Relaxed structures: amorphous Zr0.6Al0.4O1.54N0.17 on GaN

The learned potential PET-MAD made the insulator by melting and quenching. DFT then relaxed each cell, the stacks only partly.

A periodic stack with two interfaces, and hydrogen caps where the channel is cut (Al16Ga120H18N128O69Zr24), relaxed in r2SCAN:
375
Lattice="9.5674 5.5237 0 -9.5674 5.5237 0 0 0 43.9131" pbc="T T T"
Ga -4.83 2.816 0.011
Ga 4.775 2.822 0.022
Ga 0.027 0.044 0.055
Ga 3.212 5.54 0.085
Ga -3.199 5.608 0.051
Ga 0.012 5.519 0.29
N -3.221 1.897 0.61
N 3.159 1.897 0.608
N -1.608 4.601 0.576
N 7.983 4.625 0.627
N -4.794 4.668 0.641
N -0.011 7.384 0.623
N 1.596 10.103 0.637
N -0.002 1.883 0.669
N 1.612 4.647 0.719
N 4.796 4.639 0.693
N -3.192 7.426 0.693
N 3.144 7.402 0.659
Ga -3.193 1.846 2.557
Ga -0.002 1.85 2.589
Ga 3.185 1.851 2.57
Ga -4.79 4.609 2.585
Ga -1.612 4.584 2.595
Ga 1.612 4.599 2.649
Ga 4.794 4.608 2.607
Ga 7.969 4.61 2.574
Ga -3.191 7.379 2.611
Ga 0.002 7.388 2.613
Ga 3.182 7.374 2.595
Ga 1.596 10.121 2.588
N 0 0 3.237
N -4.784 2.762 3.237
N -1.595 2.762 3.237
N 1.595 2.762 3.237
N 4.784 2.762 3.237
N -6.378 5.524 3.237
N -3.189 5.524 3.237
N 0 5.524 3.237
N 3.189 5.524 3.237
N 6.378 5.524 3.237
N -1.595 8.286 3.237
N 1.595 8.286 3.237
Ga 0 0 5.194
Ga -4.784 2.762 5.194
Ga -1.595 2.762 5.194
Ga 1.595 2.762 5.194
Ga 4.784 2.762 5.194
Ga -6.378 5.524 5.194
Ga -3.189 5.524 5.194
Ga 0 5.524 5.194
Ga 3.189 5.524 5.194
Ga 6.378 5.524 5.194
Ga -1.595 8.286 5.194
Ga 1.595 8.286 5.194
N -3.189 1.841 5.834
N 0 1.841 5.834
N 3.189 1.841 5.834
N -7.973 4.603 5.834
N -4.784 4.603 5.834
N -1.595 4.603 5.834
N 1.595 4.603 5.834
N 4.784 4.603 5.834
N 7.973 4.603 5.834
N -3.189 7.365 5.834
N 0 7.365 5.834
N 3.189 7.365 5.834
Ga -3.189 1.841 7.792
Ga 0 1.841 7.792
Ga 3.189 1.841 7.792
Ga -7.973 4.603 7.792
Ga -4.784 4.603 7.792
Ga -1.595 4.603 7.792
Ga 1.595 4.603 7.792
Ga 4.784 4.603 7.792
Ga 7.973 4.603 7.792
Ga -3.189 7.365 7.792
Ga 0 7.365 7.792
Ga 3.189 7.365 7.792
N 0 0 8.432
N -4.784 2.762 8.432
N -1.595 2.762 8.432
N 1.595 2.762 8.432
N 4.784 2.762 8.432
N -6.378 5.524 8.432
N -3.189 5.524 8.432
N 0 5.524 8.432
N 3.189 5.524 8.432
N 6.378 5.524 8.432
N -1.595 8.286 8.432
N 1.595 8.286 8.432
Ga 0 0 10.389
Ga -4.784 2.762 10.389
Ga -1.595 2.762 10.389
Ga 1.595 2.762 10.389
Ga 4.784 2.762 10.389
Ga -6.378 5.524 10.389
Ga -3.189 5.524 10.389
Ga 0 5.524 10.389
Ga 3.189 5.524 10.389
Ga 6.378 5.524 10.389
Ga -1.595 8.286 10.389
Ga 1.595 8.286 10.389
N -3.189 1.841 11.029
N 0 1.841 11.029
N 3.189 1.841 11.029
N -7.973 4.603 11.029
N -4.784 4.603 11.029
N -1.595 4.603 11.029
N 1.595 4.603 11.029
N 4.784 4.603 11.029
N 7.973 4.603 11.029
N -3.189 7.365 11.029
N 0 7.365 11.029
N 3.189 7.365 11.029
H -3.189 1.841 12.049
H 0 1.841 12.049
H 3.189 1.841 12.049
H -7.973 4.603 12.049
H -1.595 4.603 12.049
H 4.784 4.603 12.049
H -3.189 7.365 12.049
H 0 7.365 12.049
H 3.189 7.365 12.049
H -3.189 1.841 16.009
H 0 1.841 16.009
H 3.189 1.841 16.009
H -7.973 4.603 16.009
H -1.595 4.603 16.009
H 4.784 4.603 16.009
H -3.189 7.365 16.009
H 0 7.365 16.009
H 3.189 7.365 16.009
N -3.189 1.841 17.029
N 0 1.841 17.029
N 3.189 1.841 17.029
N -7.973 4.603 17.029
N -4.784 4.603 17.029
N -1.595 4.603 17.029
N 1.595 4.603 17.029
N 4.784 4.603 17.029
N 7.973 4.603 17.029
N -3.189 7.365 17.029
N 0 7.365 17.029
N 3.189 7.365 17.029
Ga 0 0 17.669
Ga -4.784 2.762 17.669
Ga -1.595 2.762 17.669
Ga 1.595 2.762 17.669
Ga 4.784 2.762 17.669
Ga -6.378 5.524 17.669
Ga -3.189 5.524 17.669
Ga 0 5.524 17.669
Ga 3.189 5.524 17.669
Ga 6.378 5.524 17.669
Ga -1.595 8.286 17.669
Ga 1.595 8.286 17.669
N 0 0 19.626
N -4.784 2.762 19.626
N -1.595 2.762 19.626
N 1.595 2.762 19.626
N 4.784 2.762 19.626
N -6.378 5.524 19.626
N -3.189 5.524 19.626
N 0 5.524 19.626
N 3.189 5.524 19.626
N 6.378 5.524 19.626
N -1.595 8.286 19.626
N 1.595 8.286 19.626
Ga -3.189 1.841 20.266
Ga 0 1.841 20.266
Ga 3.189 1.841 20.266
Ga -7.973 4.603 20.266
Ga -4.784 4.603 20.266
Ga -1.595 4.603 20.266
Ga 1.595 4.603 20.266
Ga 4.784 4.603 20.266
Ga 7.973 4.603 20.266
Ga -3.189 7.365 20.266
Ga 0 7.365 20.266
Ga 3.189 7.365 20.266
N -3.189 1.841 22.223
N 0 1.841 22.223
N 3.189 1.841 22.223
N -7.973 4.603 22.223
N -4.784 4.603 22.223
N -1.595 4.603 22.223
N 1.595 4.603 22.223
N 4.784 4.603 22.223
N 7.973 4.603 22.223
N -3.189 7.365 22.223
N 0 7.365 22.223
N 3.189 7.365 22.223
Ga 0 0 22.863
Ga -4.784 2.762 22.863
Ga -1.595 2.762 22.863
Ga 1.595 2.762 22.863
Ga 4.784 2.762 22.863
Ga -6.378 5.524 22.863
Ga -3.189 5.524 22.863
Ga 0 5.524 22.863
Ga 3.189 5.524 22.863
Ga 6.378 5.524 22.863
Ga -1.595 8.286 22.863
Ga 1.595 8.286 22.863
N 0 0 24.82
N -4.784 2.762 24.82
N -1.595 2.762 24.82
N 1.595 2.762 24.82
N 4.784 2.762 24.82
N -6.378 5.524 24.82
N -3.189 5.524 24.82
N 0 5.524 24.82
N 3.189 5.524 24.82
N 6.378 5.524 24.82
N -1.595 8.286 24.82
N 1.595 8.286 24.82
Ga 3.195 1.852 25.443
Ga -4.781 4.602 25.438
Ga -0.005 7.369 25.429
Ga -3.186 1.841 25.509
Ga -0.001 1.838 25.473
Ga -1.611 4.589 25.457
Ga 1.605 4.597 25.466
Ga 4.792 4.599 25.482
Ga -3.182 7.36 25.456
Ga 3.185 7.364 25.456
Ga -1.592 10.119 25.502
Ga 1.587 10.113 25.465
N -0.035 7.32 27.326
N 0.017 1.81 27.415
N 3.217 1.857 27.381
N -1.64 4.536 27.398
N -4.792 4.593 27.369
N 1.622 4.564 27.45
N 4.818 4.562 27.445
N -3.166 7.318 27.381
N 3.199 7.328 27.374
N 1.593 10.066 27.404
N 6.382 7.353 27.512
N -1.579 10.085 27.487
Ga -6.392 5.516 27.924
Ga -0.026 5.491 27.898
Ga 1.621 2.706 28.049
Ga -3.209 5.49 28.042
Ga 3.224 5.511 28.035
Ga -4.726 8.221 28.044
Ga 4.742 8.297 28.016
Ga -1.555 2.732 28.142
Ga 6.393 5.49 28.136
Ga -1.578 8.209 28.082
Ga 1.544 8.202 28.101
Ga 0.04 11.003 28.077
O -0.293 5.232 29.709
O -6.471 5.806 29.733
N 1.433 7.664 29.845
O 4.269 8.543 29.828
O 0.193 0.113 29.925
O -3.563 5.578 29.879
O 3.606 5.62 29.909
O -1.532 7.721 29.881
O -4.349 8.204 29.882
O -1.265 2.603 30.004
O 1.61 2.568 29.96
O 6.508 5.481 30.011
Al 3.079 7.294 30.446
Al -0.005 6.815 30.627
Al -7.918 6.367 30.715
Al -3.052 7.115 30.803
Zr 0.341 3.844 30.985
Zr -5.196 4.778 31.018
Zr 4.707 4.268 31.1
Zr 8.012 6.318 31.086
O 1.09 5.67 31.686
O -7.129 5.194 31.966
O -1.498 6.528 31.979
O 0.453 1.356 32.185
O 3.331 3.385 32.195
O -3.933 3.609 32.195
O -4.104 6.132 32.249
O 3.385 7.491 32.17
O -3.172 8.454 32.16
O -1.181 10.069 32.221
O -0.888 3.744 32.55
O 0.48 8.231 32.528
O 5.172 5.462 32.636
Al -1.354 8.258 32.582
N -2.309 1.363 32.959
Zr 0.834 10.192 33.123
Zr -2.547 4.766 33.221
Zr 1.757 6.721 33.32
Zr 5.209 7.482 33.371
Al -4.083 7.276 33.671
Zr 6.791 4.809 33.854
Zr -0.551 2.149 33.972
O 1.82 4.884 34.08
Zr 3.181 3.306 34.248
O -1.577 8.643 34.338
O 5.301 3.369 34.362
O -5.727 6.807 34.391
O 9.115 5.607 34.554
O -2.842 6.307 34.581
O -3.494 3.44 34.651
O 3.381 7.172 34.679
O 1.883 9.703 34.743
O 1.285 2.573 34.873
O -1.062 4.067 35.019
O 0.454 6.91 34.954
O 5.776 6 35.183
Al 4.069 5.987 35.8
Zr -6.605 5.719 35.935
Zr -1.37 7.249 35.877
Al -2.362 3.324 36.003
O 3.476 4.335 35.982
Zr 0.874 4.589 35.952
O -1.493 1.758 36.127
Al -0.427 0.272 36.35
Zr 1.867 8.156 36.428
O -5.962 4.025 36.735
O 1.999 6.119 36.742
N -8.319 5.985 36.907
O -0.045 8.445 37.009
O -0.698 5.648 37.117
O 7.959 4.853 37.281
N 4.484 6.895 37.331
O -5.981 7.188 37.47
O -2.62 7.935 37.455
O -3.073 3.413 37.567
O 1.284 3.536 37.624
Zr 6.473 6.26 37.6
Al 1.806 1.861 37.935
Zr -5.311 3.106 38.433
O 2.31 7.955 38.376
Zr -4.369 8.149 38.435
Al -1.096 8.965 38.416
O 5.154 4.741 38.467
Zr 3.039 5.668 38.48
Al -0.381 5.765 38.864
Al -2.321 3.251 39.222
N -2.271 1.425 39.264
O 1.25 5.605 39.539
O -0.857 7.336 39.502
O -0.916 4.226 39.592
N 1.256 1.629 39.682
O -6.343 4.574 39.673
O 3.226 3.883 39.758
O -3.864 3.705 39.917
O -4.251 6.693 39.92
N -0.264 9.851 39.911
O 3.954 6.778 40.006
O -3.191 8.911 40.048
Zr 1.185 3.582 40.282
Zr -8.076 5.353 40.502
Zr 4.965 4.769 40.837
Al -0.226 8.279 40.898
Zr -4.866 5.007 41.024
Zr 8.053 6.224 41.026
Al -3.253 7.571 41.265
Al 3.136 7.324 41.473
O 1.423 7.991 41.863
O -1.501 2.446 42
N 6.42 5.543 41.999
O 5.013 3.001 42.128
O -6.54 5.628 42.076
O -1.57 7.985 42.065
O 1.308 3.417 42.193
O -9.355 5.632 42.164
O 3.376 5.716 42.19
O -3.37 5.932 42.16
O 4.197 8.585 42.163
Ga -1.59 2.728 43.784
Ga 1.571 8.293 43.85
Ga 1.554 2.822 43.882
Ga -6.423 5.57 43.907
Ga 6.365 5.562 43.853
Ga -1.62 8.315 43.907

A periodic stack with two interfaces, and hydrogen caps where the channel is cut (Al16Ga120H18N128O69Zr24), relaxed in r2SCAN:
375
Lattice="9.5674 5.5237 0 -9.5674 5.5237 0 0 0 44.0748" pbc="T T T"
Ga -6.376 5.447 0.028
Ga -1.606 8.244 0.012
Ga 1.583 2.657 0.083
Ga -0.007 5.472 0.11
Ga 3.153 5.452 0.071
Ga 9.519 5.499 0.058
Ga -4.812 8.22 0.078
N -0.059 1.82 0.635
N -4.758 4.541 0.599
N -3.183 7.31 0.643
N 3.172 7.325 0.613
N 6.36 7.294 0.582
N 0.011 7.35 0.623
N -1.656 10.085 0.633
N 1.579 4.519 0.687
N -1.612 4.558 0.653
N 4.754 4.553 0.665
N -6.387 7.281 0.681
N 1.571 10.111 0.676
Ga -0.017 1.844 2.587
Ga -4.773 4.596 2.565
Ga -1.606 4.592 2.584
Ga 1.594 4.592 2.622
Ga 4.787 4.6 2.599
Ga 7.956 4.599 2.583
Ga -6.378 7.353 2.617
Ga -3.184 7.352 2.587
Ga 0.003 7.371 2.59
Ga 3.189 7.366 2.58
Ga 6.378 7.354 2.551
Ga 1.592 10.127 2.604
N 0 0 3.237
N -4.784 2.762 3.237
N -1.595 2.762 3.237
N 1.595 2.762 3.237
N 4.784 2.762 3.237
N -6.378 5.524 3.237
N -3.189 5.524 3.237
N 0 5.524 3.237
N 3.189 5.524 3.237
N 6.378 5.524 3.237
N -1.595 8.286 3.237
N 1.595 8.286 3.237
Ga 0 0 5.194
Ga -4.784 2.762 5.194
Ga -1.595 2.762 5.194
Ga 1.595 2.762 5.194
Ga 4.784 2.762 5.194
Ga -6.378 5.524 5.194
Ga -3.189 5.524 5.194
Ga 0 5.524 5.194
Ga 3.189 5.524 5.194
Ga 6.378 5.524 5.194
Ga -1.595 8.286 5.194
Ga 1.595 8.286 5.194
N -3.189 1.841 5.835
N 0 1.841 5.835
N 3.189 1.841 5.835
N -7.973 4.603 5.835
N -4.784 4.603 5.835
N -1.595 4.603 5.835
N 1.595 4.603 5.835
N 4.784 4.603 5.835
N 7.973 4.603 5.835
N -3.189 7.365 5.835
N 0 7.365 5.835
N 3.189 7.365 5.835
Ga -3.189 1.841 7.792
Ga 0 1.841 7.792
Ga 3.189 1.841 7.792
Ga -7.973 4.603 7.792
Ga -4.784 4.603 7.792
Ga -1.595 4.603 7.792
Ga 1.595 4.603 7.792
Ga 4.784 4.603 7.792
Ga 7.973 4.603 7.792
Ga -3.189 7.365 7.792
Ga 0 7.365 7.792
Ga 3.189 7.365 7.792
N 0 0 8.432
N -4.784 2.762 8.432
N -1.595 2.762 8.432
N 1.595 2.762 8.432
N 4.784 2.762 8.432
N -6.378 5.524 8.432
N -3.189 5.524 8.432
N 0 5.524 8.432
N 3.189 5.524 8.432
N 6.378 5.524 8.432
N -1.595 8.286 8.432
N 1.595 8.286 8.432
Ga 0 0 10.389
Ga -4.784 2.762 10.389
Ga -1.595 2.762 10.389
Ga 1.595 2.762 10.389
Ga 4.784 2.762 10.389
Ga -6.378 5.524 10.389
Ga -3.189 5.524 10.389
Ga 0 5.524 10.389
Ga 3.189 5.524 10.389
Ga 6.378 5.524 10.389
Ga -1.595 8.286 10.389
Ga 1.595 8.286 10.389
N -3.189 1.841 11.029
N 0 1.841 11.029
N 3.189 1.841 11.029
N -7.973 4.603 11.029
N -4.784 4.603 11.029
N -1.595 4.603 11.029
N 1.595 4.603 11.029
N 4.784 4.603 11.029
N 7.973 4.603 11.029
N -3.189 7.365 11.029
N 0 7.365 11.029
N 3.189 7.365 11.029
H -3.189 1.841 12.049
H 0 1.841 12.049
H 3.189 1.841 12.049
H -7.973 4.603 12.049
H -1.595 4.603 12.049
H 4.784 4.603 12.049
H -3.189 7.365 12.049
H 0 7.365 12.049
H 3.189 7.365 12.049
H -3.189 1.841 16.009
H 0 1.841 16.009
H 3.189 1.841 16.009
H -7.973 4.603 16.009
H -1.595 4.603 16.009
H 4.784 4.603 16.009
H -3.189 7.365 16.009
H 0 7.365 16.009
H 3.189 7.365 16.009
N -3.189 1.841 17.029
N 0 1.841 17.029
N 3.189 1.841 17.029
N -7.973 4.603 17.029
N -4.784 4.603 17.029
N -1.595 4.603 17.029
N 1.595 4.603 17.029
N 4.784 4.603 17.029
N 7.973 4.603 17.029
N -3.189 7.365 17.029
N 0 7.365 17.029
N 3.189 7.365 17.029
Ga 0 0 17.669
Ga -4.784 2.762 17.669
Ga -1.595 2.762 17.669
Ga 1.595 2.762 17.669
Ga 4.784 2.762 17.669
Ga -6.378 5.524 17.669
Ga -3.189 5.524 17.669
Ga 0 5.524 17.669
Ga 3.189 5.524 17.669
Ga 6.378 5.524 17.669
Ga -1.595 8.286 17.669
Ga 1.595 8.286 17.669
N 0 0 19.626
N -4.784 2.762 19.626
N -1.595 2.762 19.626
N 1.595 2.762 19.626
N 4.784 2.762 19.626
N -6.378 5.524 19.626
N -3.189 5.524 19.626
N 0 5.524 19.626
N 3.189 5.524 19.626
N 6.378 5.524 19.626
N -1.595 8.286 19.626
N 1.595 8.286 19.626
Ga -3.189 1.841 20.266
Ga 0 1.841 20.266
Ga 3.189 1.841 20.266
Ga -7.973 4.603 20.266
Ga -4.784 4.603 20.266
Ga -1.595 4.603 20.266
Ga 1.595 4.603 20.266
Ga 4.784 4.603 20.266
Ga 7.973 4.603 20.266
Ga -3.189 7.365 20.266
Ga 0 7.365 20.266
Ga 3.189 7.365 20.266
N -3.189 1.841 22.223
N 0 1.841 22.223
N 3.189 1.841 22.223
N -7.973 4.603 22.223
N -4.784 4.603 22.223
N -1.595 4.603 22.223
N 1.595 4.603 22.223
N 4.784 4.603 22.223
N 7.973 4.603 22.223
N -3.189 7.365 22.223
N 0 7.365 22.223
N 3.189 7.365 22.223
Ga 0 0 22.863
Ga -4.784 2.762 22.863
Ga -1.595 2.762 22.863
Ga 1.595 2.762 22.863
Ga 4.784 2.762 22.863
Ga -6.378 5.524 22.863
Ga -3.189 5.524 22.863
Ga 0 5.524 22.863
Ga 3.189 5.524 22.863
Ga 6.378 5.524 22.863
Ga -1.595 8.286 22.863
Ga 1.595 8.286 22.863
N 0 0 24.82
N -4.784 2.762 24.82
N -1.595 2.762 24.82
N 1.595 2.762 24.82
N 4.784 2.762 24.82
N -6.378 5.524 24.82
N -3.189 5.524 24.82
N 0 5.524 24.82
N 3.189 5.524 24.82
N 6.378 5.524 24.82
N -1.595 8.286 24.82
N 1.595 8.286 24.82
Ga 1.592 4.611 25.437
Ga -3.18 1.85 25.454
Ga -0.006 1.847 25.466
Ga 3.193 1.85 25.471
Ga -7.974 4.618 25.479
Ga -4.791 4.618 25.466
Ga -1.603 4.604 25.479
Ga 4.797 4.602 25.478
Ga -3.193 7.37 25.477
Ga 0.009 7.366 25.467
Ga 3.196 7.371 25.451
Ga -1.579 10.133 25.468
N -3.154 1.897 27.389
N -0.004 1.907 27.4
N 3.197 1.918 27.429
N -1.622 4.648 27.44
N -7.969 4.666 27.434
N -4.818 4.684 27.407
N 1.601 4.672 27.366
N -3.183 7.414 27.44
N 0.044 7.387 27.434
N 3.232 7.403 27.391
N -1.525 10.157 27.413
N 4.848 4.64 27.453
Ga -4.755 2.823 28
Ga 1.585 2.853 27.989
Ga 0.009 5.541 28.037
Ga 3.211 5.57 27.994
Ga 6.459 5.603 28.027
Ga -1.551 8.315 28.007
Ga 1.648 8.336 28.035
Ga 0.031 0.079 28.125
Ga -1.589 2.809 28.098
Ga 4.796 2.809 28.106
Ga -6.403 5.591 28.087
Ga -3.218 5.566 28.084
O -4.424 3.05 29.76
O 3.222 5.365 29.794
O 6.957 5.686 29.803
O 1.942 8.453 29.816
O 0.203 0.496 29.93
O 1.496 3.013 29.853
O -0.133 5.352 29.887
O -3.447 5.68 29.936
O -6.47 6.004 29.948
O -1.518 8.218 29.874
O -1.454 2.861 29.994
O -4.793 8.243 30.066
Al 1.61 1.36 30.723
Al -4.898 6.507 30.7
Al -0.037 3.759 30.828
Al -1.307 1.139 31.005
Zr 6.919 4.067 31.069
Zr 3.327 4.114 31.209
Zr -1.003 6.719 31.227
Zr -3.508 3.736 31.268
Zr 2.361 8.3 31.651
O 0.164 2.088 31.843
O -2.762 1.905 32.027
O 2.709 2.154 31.992
O -1.466 4.745 32.025
O 5.15 4.665 31.955
O 8.14 5.132 32.014
O 1.332 4.354 32.166
O -4.518 5.586 32.171
N 0.634 7.206 32.216
O -2.495 7.835 32.307
O 4.41 8.372 32.271
O 1.768 9.99 32.541
O 3.17 6.152 32.589
Zr 5.209 6.566 32.955
Al 1.506 5.883 33.084
Al 1.277 2.792 33.155
Al -1.502 4.67 33.841
Al -4.515 5.451 33.914
O -0.264 3.466 34.138
O -3.222 4.184 34.136
Zr -2.656 8.19 34.274
O 6.299 4.602 34.374
Zr -8.031 4.77 34.454
O -1.334 6.337 34.488
O -6.058 5.14 34.66
O 0.02 0.559 34.769
N 2.118 2.615 34.823
O 1.365 5.757 34.809
O 5.108 7.34 34.807
N -4.072 6.857 35.114
O 1.66 8.422 35.239
O -1.042 8.985 35.228
Al -0.069 2.236 35.431
O -1.875 1.959 35.647
Al -3.199 3.105 35.674
Zr 7.664 5.408 35.688
Zr -0.019 7.133 35.928
Zr -6.141 7.126 35.985
Zr 3.48 7.719 36.065
Zr 1.83 4.468 36.373
O -2.288 4.511 36.526
O -7.501 5.781 36.616
Al -3.153 6.073 36.623
O 0.363 3.035 36.934
O -4.438 3.113 36.954
N 2.959 6.177 37.096
O 6.342 5.49 37.184
O -2.002 7.286 37.187
O 3.361 3.186 37.333
N 0.383 5.658 37.382
O 8.881 5.568 37.454
O -4.564 5.76 37.7
O 0.231 8.379 37.714
O 2.77 8.855 37.787
Zr 1.072 10.259 37.971
Al -5.213 4.08 38.215
Zr -0.96 4.099 38.225
Zr 1.784 6.872 38.678
Al -1.367 8.026 38.723
Zr 7.273 5.952 38.811
O -1.594 2.331 39.101
Al 3.557 3.359 39.11
N -2.455 4.912 39.502
Al -4.057 5.984 39.526
O -1.569 9.668 39.643
O 2.69 5.138 39.675
O 1.996 2.768 39.824
O 4.985 4.288 39.803
O -5.381 7.217 39.792
O -2.774 7.379 39.813
N -8.133 5.052 39.937
O 5.775 6.959 39.862
N -5.015 4.359 40.004
O 0.023 4.703 39.953
O -0.111 7.433 39.958
O 2.97 7.589 40.224
Zr -3.099 3.238 40.674
Zr 4.255 6.07 40.846
Zr -7.042 6.586 40.872
Zr -1.348 5.985 40.968
Zr 1.483 4.237 41.225
Zr -3.441 8.84 41.209
Zr 0.116 9.402 41.164
Al 3.349 9.097 41.266
O 5.978 5.189 42.145
O 4.653 8.096 42.14
O -1.88 2.827 42.157
O -2.913 5.45 42.159
O -1.579 8.235 42.181
O 1.689 8.596 42.211
O 1.673 2.466 42.301
O -6.35 5.233 42.259
O 3.006 5.264 42.299
O -4.777 8.043 42.333
O -0.186 10.885 42.324
O 0.113 5.377 42.355
Ga -1.634 2.741 43.968
Ga -3.172 5.482 43.986
Ga 6.321 5.457 43.986
Ga 4.785 8.218 44.02
Ga 1.601 8.289 44.061
